Relaxed structures: P63/mmc Ti2AlN(0001) on P4/nmm AgLaOS(001)

15 cells of Ti2AlN(0001) on 7 of AgLaOS(001), with [1-210] along [120]; the film is strained by +1.9% and −1.9% in the plane and +0.1% along its normal. The learned potential PET-MAD placed the film on the substrate, for up to three pairs of terminations. DFT then relaxed up to 6 Å on each side of the interface, with the rest of the substrate held and the rest of the film rigid, and the same atoms of each slab alone.

The interface (28 Ag, 30 Al, 28 La, 30 N, 28 O, 28 S and 60 Ti atoms), relaxed in r2SCAN+rVV10:
232
Lattice="4.0521 8.1043 0 -12.1564 4.0521 0 0 0 44.8" pbc="T T F"
Ag -8.102 4.048 6.947
Ag -4.05 4.048 6.947
Ag 0.002 4.048 6.947
Ag -8.102 8.1 6.947
Ag -4.05 8.1 6.947
Ag 0.002 8.1 6.947
Ag -8.102 12.152 6.947
S -4.062 2.021 8.15
S -0.01 2.021 8.15
S -8.114 6.073 8.15
S -4.062 6.073 8.15
S -0.01 6.073 8.15
S -8.114 10.125 8.15
S -4.062 10.125 8.15
La -10.132 4.052 9.799
La -6.08 4.052 9.799
La -2.028 4.052 9.799
La 2.024 4.052 9.799
La -6.08 8.104 9.799
La -2.028 8.104 9.799
La 2.024 8.104 9.799
O -6.079 2.026 11.015
O -2.027 2.026 11.015
O -8.105 4.051 10.989
O -4.053 4.051 10.989
O -0.001 4.051 10.989
O -10.131 6.078 11.015
O -6.079 6.078 11.015
O -2.027 6.078 11.015
O 2.026 6.078 11.015
O -8.105 8.103 10.989
O -4.053 8.103 10.989
O -0.001 8.103 10.989
O 4.051 8.103 10.989
O -6.079 10.13 11.015
La -4.052 2.026 12.245
La 0 2.026 12.245
La -8.104 6.078 12.245
La -4.052 6.078 12.245
La 0 6.078 12.245
La -8.104 10.13 12.245
La -4.052 10.13 12.245
S -10.13 4.052 13.78
S -6.078 4.052 13.78
S -2.026 4.052 13.78
S 2.026 4.052 13.78
S -6.078 8.104 13.78
S -2.026 8.104 13.78
S 2.026 8.104 13.78
Ag 0 0 15.518
Ag -6.078 2.026 15.518
Ag -2.026 2.026 15.518
Ag -8.104 4.052 15.518
Ag -4.052 4.052 15.518
Ag 0 4.052 15.518
Ag -10.13 6.078 15.518
Ag -6.078 6.078 15.518
Ag -2.026 6.078 15.518
Ag 2.026 6.078 15.518
Ag -8.104 8.104 15.518
Ag -4.052 8.104 15.518
Ag 0 8.104 15.518
Ag -6.078 10.13 15.518
S -4.052 2.026 17.256
S 0 2.026 17.256
S -8.104 6.078 17.256
S -4.052 6.078 17.256
S 0 6.078 17.256
S -8.104 10.13 17.256
S -4.052 10.13 17.256
La -10.13 4.052 18.791
La -6.078 4.052 18.791
La -2.026 4.052 18.791
La 2.026 4.052 18.791
La -6.078 8.104 18.791
La -2.026 8.104 18.791
La 2.026 8.104 18.791
O -8.122 4.05 19.945
O -4.048 4.049 19.975
O 0.013 4.053 19.969
O -10.137 6.087 19.984
O -6.072 6.074 19.969
O -2.019 6.108 20.024
O -8.097 8.099 19.986
O 4 8.097 20.045
O -6.088 10.124 19.973
O -2.029 2.01 20.051
O 2.023 6.091 20.063
O -4.018 8.106 20.051
O -2.012 10.1 20.051
O 0.006 8.11 20.223
La 0.002 5.977 21.245
La -4.112 6.06 21.232
La -4.111 10.185 21.224
La 0.066 2.042 21.255
La -4.043 2.129 21.277
La -8.102 6.068 21.279
La -8.057 10.062 21.259
S -6.133 4.01 22.549
S -10.213 4.068 22.612
S -1.933 4.076 22.576
S -6.002 8.078 22.731
S -10.056 8.11 22.785
Ag 0.02 4.253 24.43
Ag -5.88 5.683 24.444
Ag -7.416 3.068 24.47
Ag -2.939 5.163 24.492
Ag -10.196 5.883 24.456
Ag -7.888 7.951 24.471
Ag -6.211 10.454 24.457
S -1.789 8.428 24.797
S 1.557 8.746 24.783
Ti -2.745 2.335 26.536
Ti -0.054 7.713 26.473
Ti 2.93 7.96 26.548
Ti -5.757 2.035 26.571
Ti -10.319 4.198 26.648
Ti 1.574 5.248 26.602
Ti -6.014 7.209 26.65
Ti -3.043 7.401 26.557
Ti 0.248 2.568 26.674
Ti -7.357 4.5 26.685
Ti -4.399 4.728 26.682
Ti -1.381 4.966 26.692
Ti -8.99 6.881 26.718
Ti -7.631 9.604 26.706
Ti -4.652 9.872 26.661
N -1.237 1.57 27.724
N -1.499 6.718 27.704
N 1.491 6.984 27.693
N -3.1 9.136 27.733
N -0.137 9.411 27.67
N -8.791 3.464 27.786
N -5.834 3.747 27.774
N -2.852 4.013 27.781
N 0.144 4.286 27.814
N -10.427 5.893 27.84
N -7.429 6.205 27.804
N -4.484 6.436 27.772
N -9.072 8.613 27.807
N -6.09 8.889 27.807
N -7.699 11.315 27.782
Ti 0.286 0.852 28.939
Ti -7.244 2.741 28.93
Ti -4.289 3.002 28.914
Ti -1.33 3.276 28.94
Ti -2.929 5.739 28.925
Ti 0.043 6.025 28.909
Ti 2.99 6.282 28.928
Ti -4.541 8.151 28.941
Ti -1.571 8.415 28.879
Ti 1.378 8.693 28.862
Ti 1.654 3.575 28.97
Ti -8.883 5.175 28.967
Ti -5.908 5.457 28.952
Ti -7.527 7.896 28.964
Ti -6.173 10.595 28.952
Al -5.699 2.04 31.167
Al -2.727 2.31 31.167
Al 0.244 2.58 31.167
Al -10.291 4.201 31.167
Al -7.319 4.471 31.167
Al -4.348 4.741 31.167
Al -1.376 5.011 31.167
Al 1.595 5.282 31.167
Al -8.94 6.902 31.167
Al -5.969 7.173 31.167
Al -2.997 7.443 31.167
Al -0.026 7.713 31.167
Al 2.946 7.983 31.167
Al -7.59 9.604 31.167
Al -4.618 9.874 31.167
Ti 0.321 0.866 33.374
Ti -7.243 2.757 33.374
Ti -4.271 3.027 33.374
Ti -1.3 3.297 33.374
Ti 1.672 3.567 33.374
Ti -8.864 5.188 33.374
Ti -5.892 5.458 33.374
Ti -2.921 5.728 33.374
Ti 0.051 5.998 33.374
Ti 3.022 6.269 33.374
Ti -7.513 7.889 33.374
Ti -4.542 8.16 33.374
Ti -1.57 8.43 33.374
Ti 1.401 8.7 33.374
Ti -6.163 10.591 33.374
N -1.215 1.586 34.536
N -8.779 3.477 34.536
N -5.808 3.747 34.536
N -2.836 4.017 34.536
N 0.136 4.287 34.536
N -10.4 5.908 34.536
N -7.428 6.178 34.536
N -4.457 6.449 34.536
N -1.485 6.719 34.536
N 1.486 6.989 34.536
N -9.049 8.61 34.536
N -6.078 8.88 34.536
N -3.106 9.15 34.536
N -0.134 9.42 34.536
N -7.699 11.311 34.536
Ti -5.721 2.034 35.706
Ti -2.75 2.304 35.706
Ti 0.222 2.574 35.706
Ti -10.313 4.195 35.706
Ti -7.342 4.465 35.706
Ti -4.37 4.735 35.706
Ti -1.399 5.005 35.706
Ti 1.573 5.275 35.706
Ti -8.963 6.896 35.706
Ti -5.991 7.166 35.706
Ti -3.02 7.436 35.706
Ti -0.048 7.707 35.706
Ti 2.923 7.977 35.706
Ti -7.612 9.598 35.706
Ti -4.641 9.868 35.706
Al 0.293 0.852 37.933
Al -7.271 2.743 37.933
Al -4.299 3.013 37.933
Al -1.328 3.283 37.933
Al 1.644 3.554 37.933
Al -8.892 5.174 37.933
Al -5.92 5.444 37.933
Al -2.948 5.715 37.933
Al 0.023 5.985 37.933
Al 2.995 6.255 37.933
Al -7.541 7.876 37.933
Al -4.569 8.146 37.933
Al -1.598 8.416 37.933
Al 1.374 8.686 37.933
Al -6.19 10.577 37.933

The strained slab of P63/mmc Ti2AlN(0001) alone (30 Al, 30 N and 60 Ti atoms), relaxed in r2SCAN+rVV10:
120
Lattice="4.0521 8.1043 0 -12.1564 4.0521 0 0 0 25.6" pbc="T T F"
Ti -5.738 2.02 7.151
Ti -2.766 2.29 7.151
Ti 0.206 2.56 7.151
Ti -10.33 4.181 7.151
Ti -7.358 4.451 7.151
Ti -4.387 4.722 7.151
Ti -1.415 4.992 7.151
Ti 1.556 5.262 7.151
Ti -8.979 6.883 7.151
Ti -6.008 7.153 7.151
Ti -3.036 7.423 7.151
Ti -0.065 7.693 7.151
Ti 2.907 7.963 7.151
Ti -7.628 9.584 7.151
Ti -4.657 9.854 7.151
N -1.233 1.569 8.283
N -8.797 3.46 8.283
N -5.825 3.73 8.283
N -2.854 4 8.283
N 0.118 4.271 8.283
N -10.418 5.891 8.283
N -7.446 6.161 8.283
N -4.475 6.432 8.283
N -1.503 6.702 8.283
N 1.469 6.972 8.283
N -9.067 8.593 8.283
N -6.095 8.863 8.283
N -3.124 9.133 8.283
N -0.152 9.403 8.283
N -7.716 11.294 8.283
Ti 0.298 0.848 9.447
Ti -7.266 2.739 9.447
Ti -4.295 3.009 9.447
Ti -1.323 3.279 9.447
Ti 1.648 3.549 9.447
Ti -8.887 5.17 9.447
Ti -5.916 5.44 9.447
Ti -2.944 5.71 9.447
Ti 0.027 5.98 9.447
Ti 2.999 6.251 9.447
Ti -7.537 7.871 9.447
Ti -4.565 8.142 9.447
Ti -1.593 8.412 9.447
Ti 1.378 8.682 9.447
Ti -6.186 10.573 9.447
Al -5.71 2.025 11.684
Al -2.738 2.295 11.684
Al 0.234 2.565 11.684
Al -10.302 4.186 11.684
Al -7.33 4.456 11.684
Al -4.359 4.726 11.684
Al -1.387 4.997 11.684
Al 1.584 5.267 11.684
Al -8.951 6.888 11.684
Al -5.98 7.158 11.684
Al -3.008 7.428 11.684
Al -0.036 7.698 11.684
Al 2.935 7.968 11.684
Al -7.601 9.589 11.684
Al -4.629 9.859 11.684
Ti 0.31 0.851 13.891
Ti -7.254 2.742 13.891
Ti -4.282 3.012 13.891
Ti -1.311 3.282 13.891
Ti 1.661 3.553 13.891
Ti -8.875 5.173 13.891
Ti -5.903 5.444 13.891
Ti -2.932 5.714 13.891
Ti 0.04 5.984 13.891
Ti 3.011 6.254 13.891
Ti -7.524 7.875 13.891
Ti -4.553 8.145 13.891
Ti -1.581 8.415 13.891
Ti 1.391 8.685 13.891
Ti -6.173 10.576 13.891
N -1.226 1.571 15.053
N -8.79 3.462 15.053
N -5.818 3.732 15.053
N -2.847 4.003 15.053
N 0.125 4.273 15.053
N -10.411 5.894 15.053
N -7.439 6.164 15.053
N -4.468 6.434 15.053
N -1.496 6.704 15.053
N 1.476 6.974 15.053
N -9.06 8.595 15.053
N -6.088 8.865 15.053
N -3.117 9.135 15.053
N -0.145 9.405 15.053
N -7.709 11.296 15.053
Ti -5.732 2.019 16.223
Ti -2.76 2.289 16.223
Ti 0.211 2.559 16.223
Ti -10.324 4.18 16.223
Ti -7.353 4.45 16.223
Ti -4.381 4.72 16.223
Ti -1.41 4.99 16.223
Ti 1.562 5.261 16.223
Ti -8.974 6.881 16.223
Ti -6.002 7.152 16.223
Ti -3.03 7.422 16.223
Ti -0.059 7.692 16.223
Ti 2.913 7.962 16.223
Ti -7.623 9.583 16.223
Ti -4.651 9.853 16.223
Al 0.282 0.837 18.45
Al -7.282 2.728 18.45
Al -4.31 2.998 18.45
Al -1.338 3.269 18.45
Al 1.633 3.539 18.45
Al -8.902 5.16 18.45
Al -5.931 5.43 18.45
Al -2.959 5.7 18.45
Al 0.012 5.97 18.45
Al 2.984 6.24 18.45
Al -7.552 7.861 18.45
Al -4.58 8.131 18.45
Al -1.609 8.401 18.45
Al 1.363 8.671 18.45
Al -6.201 10.562 18.45

The interface (28 Ag, 30 Al, 28 La, 30 N, 28 O, 28 S and 60 Ti atoms), relaxed in r2SCAN+rVV10:
232
Lattice="4.0521 8.1043 0 -12.1564 4.0521 0 0 0 44.8" pbc="T T F"
Ag -8.102 4.048 7.101
Ag -4.05 4.048 7.101
Ag 0.002 4.048 7.101
Ag -8.102 8.1 7.101
Ag -4.05 8.1 7.101
Ag 0.002 8.1 7.101
Ag -8.102 12.152 7.101
S -4.062 2.021 8.304
S -0.01 2.021 8.304
S -8.114 6.073 8.304
S -4.062 6.073 8.304
S -0.01 6.073 8.304
S -8.114 10.125 8.304
S -4.062 10.125 8.304
La -10.132 4.052 9.954
La -6.08 4.052 9.954
La -2.028 4.052 9.954
La 2.024 4.052 9.954
La -6.08 8.104 9.954
La -2.028 8.104 9.954
La 2.024 8.104 9.954
O -8.105 4.051 11.144
O -4.053 4.051 11.144
O -0.001 4.051 11.144
O -8.105 8.103 11.144
O -4.053 8.103 11.144
O -0.001 8.103 11.144
O 4.051 8.103 11.144
O -6.079 2.026 11.17
O -2.027 2.026 11.17
O -10.131 6.078 11.17
O -6.079 6.078 11.17
O -2.027 6.078 11.17
O 2.026 6.078 11.17
O -6.079 10.13 11.17
La -4.052 2.026 12.399
La 0 2.026 12.399
La -8.104 6.078 12.399
La -4.052 6.078 12.399
La 0 6.078 12.399
La -8.104 10.13 12.399
La -4.052 10.13 12.399
S -10.13 4.052 13.935
S -6.078 4.052 13.935
S -2.026 4.052 13.935
S 2.026 4.052 13.935
S -6.078 8.104 13.935
S -2.026 8.104 13.935
S 2.026 8.104 13.935
Ag 0 0 15.673
Ag -6.078 2.026 15.673
Ag -2.026 2.026 15.673
Ag -8.104 4.052 15.673
Ag -4.052 4.052 15.673
Ag 0 4.052 15.673
Ag -10.13 6.078 15.673
Ag -6.078 6.078 15.673
Ag -2.026 6.078 15.673
Ag 2.026 6.078 15.673
Ag -8.104 8.104 15.673
Ag -4.052 8.104 15.673
Ag 0 8.104 15.673
Ag -6.078 10.13 15.673
S -4.052 2.026 17.411
S 0 2.026 17.411
S -8.104 6.078 17.411
S -4.052 6.078 17.411
S 0 6.078 17.411
S -8.104 10.13 17.411
S -4.052 10.13 17.411
La -10.13 4.052 18.946
La -6.078 4.052 18.946
La -2.026 4.052 18.946
La 2.026 4.052 18.946
La -6.078 8.104 18.946
La -2.026 8.104 18.946
La 2.026 8.104 18.946
O -4.054 4.056 20.128
O -0.002 4.054 20.144
O -2.027 2.014 20.183
O -8.116 4.053 20.228
O -10.126 6.062 20.199
O -6.087 6.082 20.181
O -2.018 6.091 20.183
O 2.026 6.086 20.184
O -8.102 8.095 20.168
O -4.048 8.121 20.173
O 0.007 8.102 20.173
O -6.072 10.14 20.207
O -2.035 10.13 20.185
O -8.104 12.152 20.176
La -4.059 2.026 21.385
La -0.01 2.025 21.377
La -8.099 6.087 21.444
La -4.047 6.079 21.356
La 0.009 6.084 21.423
La -8.105 10.13 21.389
La -4.046 10.12 21.455
S 1.986 4.02 22.839
S -6.001 4.054 22.937
S -2.041 4.083 22.875
S -6.059 8.1 22.999
S -1.953 8.233 23.089
S 2.009 8.024 23.191
S -10.321 4.091 23.321
Ag -5.416 6.019 24.427
Ag -2.169 6.069 24.412
Ag -5.387 2.211 24.523
Ag -2.082 2.177 24.507
Ag 1.106 2.384 24.512
Ag 2.254 5.837 24.508
Ag -6.692 9.986 24.528
Al -3.686 1.527 26.416
Al -5.18 4.079 26.394
Al -2.148 4.266 26.36
Al 0.851 4.479 26.405
Al -3.786 6.634 26.435
Al 2.169 7.425 26.414
Al -8.309 8.916 26.401
Al -6.963 11.668 26.407
Al -0.443 1.824 26.471
Al -8.067 3.652 26.534
Al -9.557 6.09 26.538
Al -6.779 6.402 26.529
Al -0.782 6.885 26.465
Al -5.314 9.096 26.518
Al -2.529 9.312 26.518
Ti -2.092 2.527 28.647
Ti 0.606 7.935 28.623
Ti 3.605 8.205 28.627
Ti -5.084 2.271 28.708
Ti 0.906 2.809 28.696
Ti -9.638 4.421 28.676
Ti -6.68 4.691 28.695
Ti -3.711 4.943 28.661
Ti -0.727 5.212 28.66
Ti 2.247 5.515 28.663
Ti -8.286 7.155 28.677
Ti -5.324 7.391 28.691
Ti -2.365 7.649 28.665
Ti -6.934 9.836 28.699
Ti -3.981 10.101 28.745
N -2 0.818 29.82
N -3.622 3.241 29.836
N -0.651 3.51 29.832
N -11.182 5.144 29.85
N -2.267 5.941 29.834
N 0.7 6.227 29.827
N -9.826 7.861 29.848
N -0.921 8.648 29.832
N -8.483 10.556 29.84
N -6.598 2.988 29.881
N -8.212 5.422 29.863
N -5.237 5.678 29.856
N -6.856 8.123 29.859
N -3.888 8.376 29.867
N -5.513 10.826 29.877
Ti -3.533 1.536 31.001
Ti -0.571 1.809 31.002
Ti -8.127 3.71 31.035
Ti -5.147 3.971 31.029
Ti -2.185 4.234 31.009
Ti 0.786 4.517 31.009
Ti -9.746 6.144 31.016
Ti -6.771 6.407 31.025
Ti -3.799 6.662 31.021
Ti -0.831 6.939 31
Ti 2.135 7.217 30.994
Ti -8.397 8.842 31.02
Ti -5.427 9.101 31.034
Ti -2.45 9.364 31.027
Ti -7.053 11.543 31.018
Al -5.097 2.255 33.238
Al -2.126 2.525 33.238
Al 0.846 2.795 33.238
Al -9.69 4.416 33.238
Al -6.718 4.686 33.238
Al -3.746 4.956 33.238
Al -0.775 5.226 33.238
Al 2.197 5.497 33.238
Al -8.339 7.118 33.238
Al -5.367 7.388 33.238
Al -2.396 7.658 33.238
Al 0.576 7.928 33.238
Al 3.547 8.198 33.238
Al -6.988 9.819 33.238
Al -4.016 10.089 33.238
Ti -3.552 1.536 35.458
Ti -0.58 1.806 35.458
Ti -8.144 3.697 35.458
Ti -5.172 3.967 35.458
Ti -2.201 4.238 35.458
Ti 0.771 4.508 35.458
Ti -9.765 6.129 35.458
Ti -6.793 6.399 35.458
Ti -3.822 6.669 35.458
Ti -0.85 6.939 35.458
Ti 2.121 7.209 35.458
Ti -8.414 8.83 35.458
Ti -5.442 9.1 35.458
Ti -2.471 9.37 35.458
Ti -7.063 11.531 35.458
N -2.017 0.819 36.612
N -6.609 2.98 36.612
N -3.638 3.25 36.612
N -0.666 3.52 36.612
N -11.202 5.141 36.612
N -8.23 5.411 36.612
N -5.259 5.681 36.612
N -2.287 5.952 36.612
N 0.685 6.222 36.612
N -9.851 7.843 36.612
N -6.879 8.113 36.612
N -3.908 8.383 36.612
N -0.936 8.653 36.612
N -8.5 10.544 36.612
N -5.529 10.814 36.612
Ti -5.078 2.255 37.768
Ti -2.107 2.526 37.768
Ti 0.865 2.796 37.768
Ti -9.671 4.417 37.768
Ti -6.699 4.687 37.768
Ti -3.728 4.957 37.768
Ti -0.756 5.227 37.768
Ti 2.216 5.497 37.768
Ti -8.32 7.118 37.768
Ti -5.348 7.388 37.768
Ti -2.377 7.658 37.768
Ti 0.595 7.928 37.768
Ti 3.566 8.198 37.768
Ti -6.969 9.819 37.768
Ti -3.998 10.089 37.768

The strained slab of P63/mmc Ti2AlN(0001) alone (30 Al, 30 N and 60 Ti atoms), relaxed in r2SCAN+rVV10:
120
Lattice="4.0521 8.1043 0 -12.1564 4.0521 0 0 0 25.6" pbc="T T F"
Al -3.487 1.553 7.136
Al -0.515 1.823 7.136
Al -8.079 3.714 7.136
Al -5.108 3.984 7.136
Al -2.136 4.254 7.136
Al 0.835 4.524 7.136
Al -9.7 6.145 7.136
Al -6.728 6.415 7.136
Al -3.757 6.685 7.136
Al -0.785 6.955 7.136
Al 2.186 7.226 7.136
Al -8.349 8.846 7.136
Al -5.378 9.117 7.136
Al -2.406 9.387 7.136
Al -6.999 11.548 7.136
Ti -5.035 2.268 9.352
Ti -2.063 2.538 9.352
Ti 0.908 2.808 9.352
Ti -9.627 4.429 9.352
Ti -6.656 4.699 9.352
Ti -3.684 4.97 9.352
Ti -0.713 5.24 9.352
Ti 2.259 5.51 9.352
Ti -8.277 7.131 9.352
Ti -5.305 7.401 9.352
Ti -2.334 7.671 9.352
Ti 0.638 7.941 9.352
Ti 3.61 8.211 9.352
Ti -6.926 9.832 9.352
Ti -3.954 10.102 9.352
N -1.98 0.826 10.535
N -6.572 2.987 10.535
N -3.601 3.258 10.535
N -0.629 3.528 10.535
N -11.165 5.149 10.535
N -8.193 5.419 10.535
N -5.222 5.689 10.535
N -2.25 5.959 10.535
N 0.721 6.229 10.535
N -9.814 7.85 10.535
N -6.843 8.12 10.535
N -3.871 8.39 10.535
N -0.899 8.661 10.535
N -8.463 10.552 10.535
N -5.492 10.822 10.535
Ti -3.516 1.546 11.7
Ti -0.545 1.816 11.7
Ti -8.109 3.707 11.7
Ti -5.137 3.977 11.7
Ti -2.166 4.248 11.7
Ti 0.806 4.518 11.7
Ti -9.73 6.139 11.7
Ti -6.758 6.409 11.7
Ti -3.786 6.679 11.7
Ti -0.815 6.949 11.7
Ti 2.157 7.219 11.7
Ti -8.379 8.84 11.7
Ti -5.407 9.11 11.7
Ti -2.436 9.38 11.7
Ti -7.028 11.541 11.7
Al -5.073 2.26 13.918
Al -2.101 2.531 13.918
Al 0.87 2.801 13.918
Al -9.665 4.422 13.918
Al -6.693 4.692 13.918
Al -3.722 4.962 13.918
Al -0.75 5.232 13.918
Al 2.221 5.502 13.918
Al -8.314 7.123 13.918
Al -5.343 7.393 13.918
Al -2.371 7.663 13.918
Al 0.6 7.934 13.918
Al 3.572 8.204 13.918
Al -6.964 9.824 13.918
Al -3.992 10.095 13.918
Ti -3.527 1.542 16.138
Ti -0.555 1.812 16.138
Ti -8.12 3.703 16.138
Ti -5.148 3.973 16.138
Ti -2.176 4.243 16.138
Ti 0.795 4.513 16.138
Ti -9.74 6.134 16.138
Ti -6.769 6.404 16.138
Ti -3.797 6.674 16.138
Ti -0.826 6.944 16.138
Ti 2.146 7.215 16.138
Ti -8.39 8.835 16.138
Ti -5.418 9.106 16.138
Ti -2.446 9.376 16.138
Ti -7.039 11.537 16.138
N -1.992 0.824 17.292
N -6.585 2.985 17.292
N -3.613 3.256 17.292
N -0.642 3.526 17.292
N -11.177 5.146 17.292
N -8.206 5.417 17.292
N -5.234 5.687 17.292
N -2.263 5.957 17.292
N 0.709 6.227 17.292
N -9.826 7.848 17.292
N -6.855 8.118 17.292
N -3.883 8.388 17.292
N -0.912 8.658 17.292
N -8.476 10.549 17.292
N -5.504 10.819 17.292
Ti -5.054 2.261 18.448
Ti -2.082 2.531 18.448
Ti 0.889 2.801 18.448
Ti -9.646 4.422 18.448
Ti -6.675 4.692 18.448
Ti -3.703 4.962 18.448
Ti -0.732 5.232 18.448
Ti 2.24 5.503 18.448
Ti -8.296 7.123 18.448
Ti -5.324 7.394 18.448
Ti -2.352 7.664 18.448
Ti 0.619 7.934 18.448
Ti 3.591 8.204 18.448
Ti -6.945 9.825 18.448
Ti -3.973 10.095 18.448
